Relaxed surfaces of CuMnO2 (C2/m)

Miller indices refer to the conventional cell with roughly a = 5.6 Å, b = 2.9 Å, c = 5.9 Å, beta = 104.0°. A slab's termination, or an adsorbate's site, needn't be the most stable one. Unless it was free, the lattice is the bulk crystal's, which may come from another functional.

A (100) slab (8 Cu, 8 Mn and 16 O atoms), relaxed in r2SCAN+rVV10:
32
Lattice="5.7258 0 0 -0.03 5.8643 0 0 0 23.3571" pbc="T T F"
O -0.007 1.72 7.214
O 2.856 1.72 7.214
Mn 1.421 2.842 7.684
Mn 4.284 2.842 7.684
Cu 0.002 0.003 7.792
Cu 2.865 0.003 7.792
O -0.015 4.069 8.096
O 2.848 4.069 8.096
O 1.406 2.408 9.841
O 4.269 2.408 9.841
Cu 1.411 0.64 10.295
Cu 4.274 0.64 10.295
Mn 2.825 3.592 10.328
Mn 5.688 3.592 10.328
O 1.383 4.765 10.836
O 4.246 4.765 10.836
O 2.826 3.064 12.521
O 5.689 3.064 12.521
Mn 1.384 4.238 13.029
Mn 4.246 4.238 13.029
Cu 2.828 1.325 13.062
Cu 5.691 1.325 13.062
O 2.803 5.422 13.516
O 5.666 5.422 13.516
O 1.361 3.76 15.261
O 4.224 3.761 15.261
Cu 1.374 1.963 15.565
Cu 4.237 1.963 15.565
Mn 2.788 4.987 15.673
Mn 5.65 4.987 15.673
O 1.384 0.246 16.143
O 4.246 0.246 16.143

A (11-1) slab (10 Cu, 10 Mn and 20 O atoms), relaxed in r2SCAN+rVV10:
40
Lattice="6.032 0 0 0.6017 6.1867 0 0 0 25.0496" pbc="T T F"
O 4.582 2.923 7.293
O 4.883 6.016 7.293
Mn 3.327 1.433 7.689
Mn 3.627 4.526 7.689
Cu 0.322 2.968 7.818
Cu 0.622 6.061 7.818
O 2.181 3.02 8.088
O 2.482 6.114 8.088
O 3.637 1.424 9.708
O 3.938 4.517 9.708
Mn 2.55 2.903 10.104
Mn 2.851 5.997 10.104
Cu 5.395 1.344 10.153
Cu 5.696 4.437 10.153
O 1.119 1.273 10.612
O 1.42 4.366 10.612
O 2.937 2.836 12.019
O 3.237 5.929 12.019
Mn 1.518 1.2 12.525
Cu 4.684 2.747 12.525
Mn 1.819 4.293 12.525
Cu 4.985 5.84 12.525
O 0.4 2.657 13.031
O 0.701 5.751 13.031
O 1.917 1.127 14.437
O 2.218 4.221 14.437
Cu 3.672 1.056 14.897
Mn 0.787 2.59 14.946
Cu 3.973 4.149 14.897
Mn 1.088 5.683 14.946
O 5.431 0.976 15.342
O 5.732 4.069 15.342
O 1.156 2.473 16.962
O 1.457 5.566 16.962
Cu 3.015 2.525 17.232
Cu 3.316 5.618 17.232
Mn 5.741 0.967 17.36
Mn 6.042 4.06 17.36
O 4.786 2.571 17.757
O 5.087 5.664 17.757

A (11-5) slab (20 Cu, 20 Mn and 40 O atoms), relaxed in r2SCAN+rVV10:
80
Lattice="6.2159 0 0 -1.5933 13.3668 0 0 0 25.156" pbc="T T F"
O 5.073 5.129 7.076
O 3.145 12.36 7.452
Cu 5.126 3.44 7.677
Mn 3.205 0.211 7.985
O 4.823 1.631 8.022
Cu 0.088 6.11 7.997
Cu 3.917 6.199 8.028
Mn 6.018 0.137 8.16
O 1.438 1.004 8.207
O 5.03 9.652 8.329
O 1.761 9.759 8.336
Mn 0.183 10.811 8.835
Mn 3.255 10.918 8.751
Cu 0.717 4.108 9.305
O 0.621 7.278 9.307
O 3.404 7.437 9.297
O -1.357 12.001 9.299
O 1.432 12.086 9.395
Cu 4.62 2.068 9.802
Mn 1.882 8.584 9.825
Mn 4.977 8.562 9.829
Cu 1.347 1.759 9.87
O 2.315 4.907 10.377
O 3.227 9.835 10.401
O 5.482 4.989 10.474
O 0.301 9.568 10.505
Mn 3.622 6.2 10.879
Mn 0.566 6.284 10.987
Cu -1.427 12.79 10.984
Cu 1.329 12.848 11.003
O 4.944 7.484 11.435
O 1.143 2.6 11.482
O 4.24 2.639 11.488
O 1.933 7.546 11.462
Mn 2.431 3.914 12.008
Mn 5.501 3.968 12.079
Cu 0.212 10.45 12.1
Cu 3.26 10.603 12.062
O 2.944 0.321 12.587
O 6.119 0.284 12.585
O 0.663 5.187 12.568
O 3.704 5.224 12.57
Mn 4.321 1.541 13.077
Mn 1.176 1.594 13.147
Cu 4.969 8.273 13.093
Cu 1.802 8.425 13.055
O 2.465 2.908 13.672
O 5.583 2.869 13.667
O 0.081 11.33 13.693
O 3.286 11.392 13.72
Cu 0.687 6.027 14.152
Cu 3.441 6.086 14.171
Mn 1.449 12.592 14.168
Mn 4.607 12.675 14.277
O 4.34 0.52 14.682
O 1.713 9.308 14.65
O 1.29 0.602 14.778
O 5.003 9.04 14.754
Cu 2.259 3.748 15.284
Mn 0.131 10.291 15.33
Mn 3.253 10.313 15.327
Cu 5.205 3.44 15.353
O 0.583 6.79 15.76
O 1.393 11.597 15.848
Cu 2.88 1.395 15.854
O 3.371 6.874 15.856
O 4.825 11.438 15.858
Mn 1.832 8.065 16.32
Mn 4.975 7.957 16.404
O 0.253 9.116 16.819
O 3.199 9.224 16.826
O 2.168 4.504 16.946
Mn 3.805 5.369 16.992
O 4.998 3.875 17.133
Cu 4.313 12.675 17.129
Mn 0.401 5.296 17.167
Cu 1.926 12.764 17.159
Cu 4.694 2.066 17.477
O 5.085 6.513 17.702
O 4.749 0.378 18.081

A (012) slab (22 Cu, 22 Mn and 44 O atoms), relaxed in r2SCAN+rVV10:
88
Lattice="8.175 0 0 -1.8283 10.9208 0 0 0 24.9554" pbc="T T F"
O 3.184 0.097 7.332
O 2.27 5.557 7.332
O 7.693 0.297 7.835
Cu 4.469 1.455 7.815
O 6.779 5.758 7.835
Cu 3.555 6.916 7.815
Mn 1.432 0.135 7.875
Mn 0.518 5.595 7.875
O 1.441 1.97 8.08
O 0.526 7.43 8.08
Mn 7.782 2.121 8.425
Mn 6.868 7.581 8.425
O 5.89 2.417 8.611
Cu 3.221 4.652 8.606
O 4.976 7.877 8.611
Cu 2.307 10.113 8.606
O 0.032 3.99 9.004
O -0.882 9.451 9.004
Mn 6.422 4.649 9.41
Mn 5.507 10.109 9.41
Cu 2.657 2.184 9.452
Cu 1.742 7.644 9.452
O 4.596 4.981 9.766
O 3.681 10.441 9.766
O 7.626 1.219 10.291
O 6.712 6.68 10.291
Mn 5.812 1.695 10.439
Cu 1.288 4.217 10.393
Mn 4.898 7.155 10.439
Cu 0.374 9.677 10.393
O 3.967 2.164 10.748
O 3.053 7.624 10.748
O 6.26 3.746 11.136
O 5.346 9.206 11.136
Cu 0.707 1.538 11.542
Mn 4.412 4.22 11.496
Cu -0.207 6.998 11.542
Mn 3.498 9.681 11.496
O 2.506 4.654 11.709
O 1.592 10.114 11.709
O 5.639 0.848 12.179
O 4.725 6.308 12.179
Mn 3.827 1.317 12.478
Cu 7.457 4.047 12.478
Mn 2.913 6.778 12.478
Cu 6.543 9.508 12.478
O 2.015 1.787 12.777
O 1.101 7.247 12.777
O 4.234 3.441 13.247
O 3.319 8.902 13.247
Cu 6.947 1.097 13.413
Cu 6.033 6.557 13.413
Mn 2.327 3.875 13.459
Mn 1.413 9.335 13.459
O 0.48 4.349 13.819
O -0.434 9.809 13.819
O 3.687 0.471 14.207
O 2.773 5.931 14.207
Mn 1.842 0.94 14.516
Mn 0.928 6.4 14.516
Cu 5.452 3.878 14.562
Cu 4.537 9.339 14.562
O 0.028 1.415 14.664
O -0.887 6.876 14.664
O 2.144 3.114 15.189
O 1.23 8.574 15.189
Cu 4.997 0.451 15.503
Mn 0.318 3.446 15.546
Cu 4.083 5.911 15.503
Mn -0.596 8.907 15.546
O 6.708 4.105 15.952
O 5.794 9.565 15.951
O 1.763 0.218 16.344
Cu 3.519 3.443 16.349
O 0.849 5.678 16.345
Cu 2.604 8.903 16.349
Mn 8.047 0.514 16.531
Mn 7.133 5.974 16.531
O 6.213 0.665 16.875
O 5.299 6.125 16.875
Cu 3.185 1.179 17.14
O -0.039 2.337 17.121
Mn 6.222 2.5 17.08
Cu 2.271 6.639 17.141
O -0.953 7.798 17.121
Mn 5.308 7.96 17.08
O 4.47 2.538 17.623
O 3.556 7.998 17.623

A (31-6) slab (24 Cu, 24 Mn and 48 O atoms), relaxed in r2SCAN+rVV10:
96
Lattice="5.0937 0 0 -0.2656 19.8942 0 0 0 24.9741" pbc="T T F"
O 2.314 2.858 7.83
O 1.378 6.507 7.791
O 2.236 12.714 7.814
O 1.179 16.29 7.763
Mn 1.763 4.736 7.992
Mn 1.646 14.517 8.031
Cu 0.922 19.872 8.25
O 3.556 5.024 8.284
Cu 2.267 17.722 8.345
Cu 2.355 8.042 8.415
O 3.423 14.895 8.38
O 4.977 1.371 8.512
Mn 4.04 3.222 8.506
O 4.815 11.359 8.574
Mn 3.954 13.085 8.57
Cu 0.057 17.13 8.989
Cu 0.242 7.205 9.077
O 0.509 3.915 9.279
O 2.51 9.671 9.344
Mn 1.422 11.81 9.348
O 0.437 13.768 9.341
O 2.478 19.372 9.267
Mn 1.518 2.124 9.445
Cu 3.272 6.017 9.848
Cu 3.143 15.872 9.927
Mn 4.208 0.562 10.117
Mn 4.084 10.496 10.129
O 3.168 2.444 10.252
O 0.006 8.511 10.341
O 2.974 12.385 10.291
O -0.098 18.422 10.316
Cu 0.387 4.917 10.788
Cu 0.294 14.774 10.839
O 0.742 1.238 10.96
Mn 1.689 9.179 11.03
O 0.602 11.143 10.978
Mn 1.573 19.07 11.015
O 2.814 7.112 11.258
O 2.68 17.051 11.271
Cu 3.176 3.519 11.732
Cu 2.985 13.467 11.747
O 3.287 9.864 11.813
O 3.158 19.825 11.763
Mn 4.369 7.938 12.02
Mn 4.245 17.876 12.005
O 0.379 5.945 12.262
O 0.245 15.874 12.275
Cu 0.724 2.293 12.494
Cu 0.59 12.238 12.469
O 0.936 8.585 12.701
O 0.803 18.551 12.688
Mn 2.039 6.592 12.943
Mn 1.896 16.549 12.959
O 3.121 4.666 13.15
Cu 3.422 1.064 13.217
Cu 3.233 11.01 13.231
O 2.984 14.599 13.201
O 3.595 7.418 13.704
O 3.461 17.374 13.693
Mn 4.72 5.351 13.933
Mn 4.568 15.355 13.949
O 0.712 3.387 13.985
O 0.572 13.291 14.003
Cu 0.754 19.651 14.125
Cu 0.928 9.612 14.175
O 1.309 6.018 14.622
O 1.145 16.005 14.648
O 3.433 2.147 14.673
O 3.241 12.084 14.712
Mn 2.324 4.034 14.833
Mn 2.2 13.968 14.847
Cu 2.999 18.553 15.037
Cu 3.137 8.513 15.115
Mn 4.891 12.405 15.517
O 0.876 0.763 15.623
Mn 4.985 2.721 15.615
O 3.898 4.859 15.618
O 0.807 10.614 15.684
O 3.663 15.054 15.697
Cu 1.073 7.324 15.886
Cu 0.99 17.297 15.974
Mn 2.453 1.446 16.394
O 1.592 3.173 16.389
Cu 4.054 6.487 16.548
Mn 2.369 11.307 16.457
O 1.431 13.158 16.451
Cu 3.876 16.703 16.621
O 2.718 19.53 16.583
O 2.853 9.505 16.679
Cu 0.127 14.552 16.71
Mn 4.761 0.015 16.934
Mn 4.646 9.793 16.97
O 4.171 1.817 17.149
O 4.095 11.671 17.133
O -0.063 8.022 17.172
O -0.131 18.135 17.202

A (13-2) slab (24 Cu, 24 Mn and 48 O atoms, net moment 4 μB), relaxed in r2SCAN+rVV10:
96
Lattice="6.032 0 0 3.1529 16.5375 0 0 0 25.2224" pbc="T T F"
O 6.202 8.781 7.159
O 4.684 0.519 7.372
Mn 5.349 7.169 7.589
Cu 1.893 8.644 7.745
Cu 0.365 0.459 7.834
O 3.667 8.325 8.109
Mn 4.998 9.908 8.109
O 6.171 11.381 8.119
O 2.119 0.139 8.161
Mn 3.511 1.428 8.232
O 4.568 3.054 8.194
Cu 7.938 11.231 8.639
Cu 6.351 2.935 8.696
O 4.74 5.898 8.924
O 3.755 11.144 8.935
O 2.174 2.844 8.993
Mn 3.468 4.328 8.996
Mn 5.083 12.676 8.968
O 6.312 14.126 8.973
Cu 6.499 5.609 9.524
Cu 8.062 13.918 9.473
Mn 5.403 15.595 9.745
O 2.279 5.601 9.844
O 3.845 13.882 9.825
Mn 3.775 7.432 9.881
O 3.782 0.926 9.989
O 5.274 9.102 10.023
Cu 5.544 0.74 10.361
Cu 7.018 8.971 10.458
O 1.233 0.381 10.799
Mn 2.556 2.106 10.836
O 3.929 3.801 10.908
O 2.732 8.703 10.854
Mn 4.156 10.363 10.854
O 5.486 12.004 10.896
Cu 5.679 3.543 11.309
Cu 7.248 11.774 11.304
O 4.151 6.759 11.643
O 5.771 14.984 11.587
O 1.395 3.279 11.744
Mn 2.764 5.053 11.684
O 2.974 11.539 11.744
Mn 4.343 13.297 11.656
Cu 5.9 6.485 12.107
Cu 7.514 14.73 12.053
O 3.231 14.567 12.533
O 2.999 1.453 12.634
O 1.613 6.277 12.589
Mn 4.696 16.231 12.563
Mn 3.069 8.037 12.659
O 4.534 9.701 12.689
Cu 4.745 1.246 13.116
Cu 6.283 9.538 13.169
Mn 1.848 2.678 13.538
O 3.217 4.452 13.478
O 4.791 12.729 13.478
O 0.461 0.972 13.579
O 1.994 9.285 13.636
Mn 3.422 10.971 13.566
Cu 4.965 4.188 13.913
Cu 6.549 12.494 13.919
O 6.715 3.93 14.314
O 8.312 12.265 14.327
Mn 2.056 5.624 14.386
O 3.38 7.35 14.424
Mn 3.609 13.905 14.369
O 5.033 15.565 14.368
Cu 6.779 15.297 14.764
Cu 5.101 6.991 14.861
O 6.862 6.804 15.234
O 8.523 15.166 15.2
Mn 0.837 0.298 15.341
O 2.334 2.129 15.378
O 3.92 10.386 15.398
Mn 2.363 8.673 15.478
Cu 4.145 2.121 15.698
Cu 5.735 10.351 15.75
Mn 1.144 3.403 16.226
O 2.438 4.887 16.23
O 7.485 10.142 16.25
O 5.904 1.833 16.298
Mn 2.682 11.592 16.255
O 4.01 13.124 16.287
Cu 4.293 4.796 16.527
Cu 5.859 13.037 16.584
O 6.076 4.677 17.029
Mn 7.133 6.303 16.99
O 2.493 7.591 17.061
O 7.626 12.887 17.103
Mn 2.767 14.36 17.113
O 4.098 15.943 17.114
Cu 4.247 7.272 17.388
Cu 5.872 15.625 17.478
Mn 5.295 0.561 17.634
O 5.961 7.212 17.85
O 7.595 15.487 18.063

A (31-4) slab (20 Cu, 20 Mn and 40 O atoms), relaxed in r2SCAN+rVV10:
80
Lattice="7.6098 0 0 -0.2068 10.1853 0 0 0 25.9313" pbc="T T F"
O 5.693 1.198 7.205
O 5.027 6.588 7.615
Cu 7.1 0.068 7.699
Mn 4.179 1.199 8.185
Mn 3.538 5.856 8.168
O 4.015 3.977 8.304
O 1.702 5.162 8.331
O 1.005 10.125 8.324
Cu 6.628 2.311 8.368
O 3.689 9.593 8.446
Cu 6.387 7.287 8.51
Mn 2.297 3.495 8.946
Mn 2.057 8.697 8.875
O 0.394 7.611 9.349
O 0.532 2.623 9.382
O 3.026 1.852 9.548
Cu 5.385 4.309 9.515
O 2.984 7.15 9.463
Cu 5.164 9.483 9.586
Mn 1.202 0.847 10.03
Mn 1.201 5.952 10.025
O 6.811 4.823 10.583
O 6.648 9.879 10.633
Cu 4.361 7.228 10.663
Cu 4.385 2.034 10.78
O 1.982 4.409 10.778
O 1.798 9.501 10.764
Mn 0.173 3.29 11.193
Mn 0.033 8.341 11.177
O 1.007 1.674 11.776
O 5.879 2.131 11.807
O 0.917 6.759 11.766
O 5.767 7.222 11.812
Cu 3.389 4.458 11.9
Cu 3.234 9.548 11.877
Mn 6.735 0.517 12.372
Mn 6.649 5.623 12.354
O -0.057 4.04 12.949
Cu 2.418 1.723 12.966
O 4.838 4.525 12.981
Cu 2.315 6.816 12.966
O 7.401 9.105 12.95
O 4.688 9.591 12.982
Mn 5.712 2.929 13.56
Mn 5.591 8.008 13.578
Cu 1.241 9.172 14.032
O 6.567 1.314 14.124
Cu 1.397 4.083 14.054
O 6.472 6.409 14.119
O 3.83 1.771 14.155
O 3.714 6.872 14.166
Mn 4.664 0.155 14.738
Mn 4.597 5.29 14.755
Cu 0.452 1.411 15.151
O 2.833 4.13 15.168
O 2.648 9.222 15.153
O 5.592 3.751 15.299
Cu 0.269 6.403 15.269
O 5.429 8.808 15.349
Mn 3.635 2.599 15.902
Mn 3.429 7.679 15.906
Cu 7.076 4.148 16.345
O 1.811 1.594 16.383
Cu 6.855 9.322 16.417
O 4.305 0.822 16.55
O 1.646 6.48 16.468
O 4.236 6.02 16.582
Mn 2.333 10.136 16.986
Mn 2.573 4.934 17.056
Cu 5.853 6.343 17.422
O 0.941 4.037 17.485
Cu 5.818 1.134 17.563
O 3.625 3.506 17.608
O 2.928 8.469 17.601
O 0.615 9.653 17.628
Mn 0.658 2.246 17.746
Mn 1.092 7.775 17.763
Cu 5.346 3.378 18.233
O 7.213 7.043 18.316
O 6.754 2.248 18.726
